Relaxed surfaces of PdRuAl2 (P4/mmm)

Miller indices refer to the conventional cell with roughly a = 4.2 Å, c = 3.1 Å. A slab's termination, or an adsorbate's site, needn't be the most stable one. Unless it was free, the lattice is the bulk crystal's, which may come from another functional.

A (100) slab (8 Al, 4 Pd and 4 Ru atoms), relaxed in r2SCAN with the first 8 atoms held:
16
Lattice="3.0729 0 0 0 4.1976 0 0 0 29.1115" pbc="T T F"
Al 1.536 0 11.408
Ru 0 2.099 11.408
Pd 0 0 13.506
Al 1.536 2.099 13.506
Al 1.536 0 15.605
Ru 0 2.099 15.605
Pd 0 0 17.704
Al 1.536 2.099 17.704
Al 1.536 0 7.086
Ru 0 2.099 7.305
Pd 0 0 9.337
Al 1.536 2.099 9.28
Ru 0 2.099 19.75
Al 1.536 0 19.868
Pd 0 0 21.891
Al 1.536 2.099 21.876

A (111) slab (14 Al, 7 Pd and 7 Ru atoms), relaxed in r2SCAN:
28
Lattice="5.2022 0 0 1.8152 4.8752 0 0 0 27.2293" pbc="T T F"
Al 2.567 0.038 7.16
Al 0.931 2.392 7.16
Pd 6.997 4.861 7.233
Ru 3.507 2.436 7.325
Al 4.307 1.171 9.321
Al 2.6 3.627 9.321
Ru 1.694 1.177 9.406
Pd 5.222 3.628 9.358
Pd 3.401 2.363 11.478
Al 5.992 2.361 11.476
Al 4.303 4.792 11.476
Ru 6.898 4.792 11.491
Pd 1.572 1.092 13.615
Al 4.173 1.092 13.615
Al 2.479 3.53 13.615
Ru 5.08 3.53 13.615
Ru 3.263 2.267 15.738
Al 5.858 2.268 15.754
Al 4.169 4.698 15.754
Pd 6.76 4.696 15.751
Ru 1.45 1.007 17.824
Al 4.039 1.013 17.908
Al 2.358 3.432 17.908
Pd 4.939 3.431 17.872
Ru 6.654 4.623 19.904
Pd 3.164 2.198 19.996
Al 5.779 2.146 20.069
Al 4.027 4.667 20.069

A (101) slab (24 Al, 12 Pd and 12 Ru atoms), relaxed in r2SCAN:
48
Lattice="5.2022 0 0 0 8.3952 0 0 0 29.2971" pbc="T T F"
Ru 1.733 6.296 7.423
Al 4.249 6.296 7.358
Al 2.592 0.033 8.394
Al 2.592 4.165 8.394
Pd 5.143 0.009 8.471
Pd 5.143 4.189 8.471
Al 0.851 2.099 9.58
Ru 3.454 2.099 9.705
Al 0.83 6.296 9.693
Ru 3.443 6.296 9.813
Pd 1.77 0.013 10.925
Al 4.391 0.009 10.902
Pd 1.77 4.184 10.925
Al 4.391 4.189 10.902
Al 2.708 2.099 12.135
Ru 0.108 2.099 12.185
Ru 0.109 6.296 12.187
Al 2.688 6.296 12.194
Pd 3.617 0.003 13.407
Al 1.018 4.2 13.401
Pd 3.617 4.195 13.407
Al 1.018 8.393 13.401
Ru 1.94 2.099 14.632
Al 4.541 2.099 14.644
Ru 1.934 6.296 14.665
Al 4.535 6.296 14.653
Al 2.855 0.002 15.896
Pd 0.257 4.201 15.89
Al 2.855 4.195 15.896
Pd 0.257 8.392 15.89
Al 1.186 2.099 17.103
Ru 3.765 2.099 17.111
Ru 3.766 6.296 17.112
Al 1.166 6.296 17.162
Pd 2.104 4.211 18.372
Al 4.685 4.206 18.396
Pd 2.104 8.382 18.372
Al 4.685 8.386 18.396
Ru 0.431 2.099 19.484
Al 3.043 2.099 19.604
Ru 0.42 6.296 19.592
Al 3.023 6.296 19.717
Pd 3.933 4.206 20.826
Pd 3.933 8.386 20.826
Al 1.282 4.23 20.903
Al 1.282 8.362 20.903
Ru 2.141 2.099 21.874
Al 4.827 2.099 21.939

A (211) slab (28 Al, 14 Pd and 14 Ru atoms), relaxed in r2SCAN:
56
Lattice="5.2022 0 0 -2.0586 12.9941 0 0 0 25.6337" pbc="T T F"
Al 2.229 12.641 7.293
Ru -0.352 12.511 7.405
Al 0.46 10.222 8.024
Al 4.181 3.678 8.133
Pd 1.536 3.774 8.09
Pd 3.054 10.276 8.051
Al 2.45 1.514 8.704
Al -1.182 8.014 8.735
Ru -0.16 1.449 8.853
Ru 1.392 8.017 8.92
Pd -0.26 5.704 9.511
Al 2.327 5.684 9.52
Al -1.3 12.138 9.644
Pd 1.303 12.163 9.696
Al 0.656 3.395 10.397
Ru 3.256 3.382 10.444
Al 2.211 9.871 10.413
Ru -0.399 9.882 10.48
Pd 1.561 1.082 11.221
Al 4.159 1.075 11.21
Pd 3.17 7.543 11.192
Al 0.547 7.551 11.202
Ru 1.465 5.261 12.015
Al 4.079 5.272 11.957
Ru 3.001 11.772 12.043
Al 0.394 11.771 12.053
Pd -0.243 2.966 12.817
Al 2.358 2.966 12.817
Al -1.273 9.463 12.817
Pd 1.328 9.463 12.817
Ru 3.25 0.671 13.619
Ru -0.345 7.154 13.59
Al 2.263 7.155 13.581
Al 0.636 0.659 13.677
Pd 3.155 4.849 14.413
Al 0.556 4.857 14.424
Pd -0.513 11.383 14.441
Al 2.109 11.374 14.432
Ru 1.459 2.55 15.19
Al 4.06 2.537 15.237
Ru 3.055 9.044 15.154
Al 0.446 9.055 15.22
Pd 1.354 6.763 15.938
Al 3.956 6.787 15.99
Al 2.388 0.248 16.114
Pd 4.975 0.227 16.123
Ru 1.265 10.909 16.713
Ru -0.327 4.482 16.781
Al 2.265 4.418 16.93
Al -1.363 10.912 16.899
Pd 3.179 2.157 17.544
Al 0.535 2.253 17.5
Pd -0.397 8.65 17.582
Al 2.197 8.703 17.61
Ru 3.009 6.415 18.228
Al 0.427 6.284 18.341
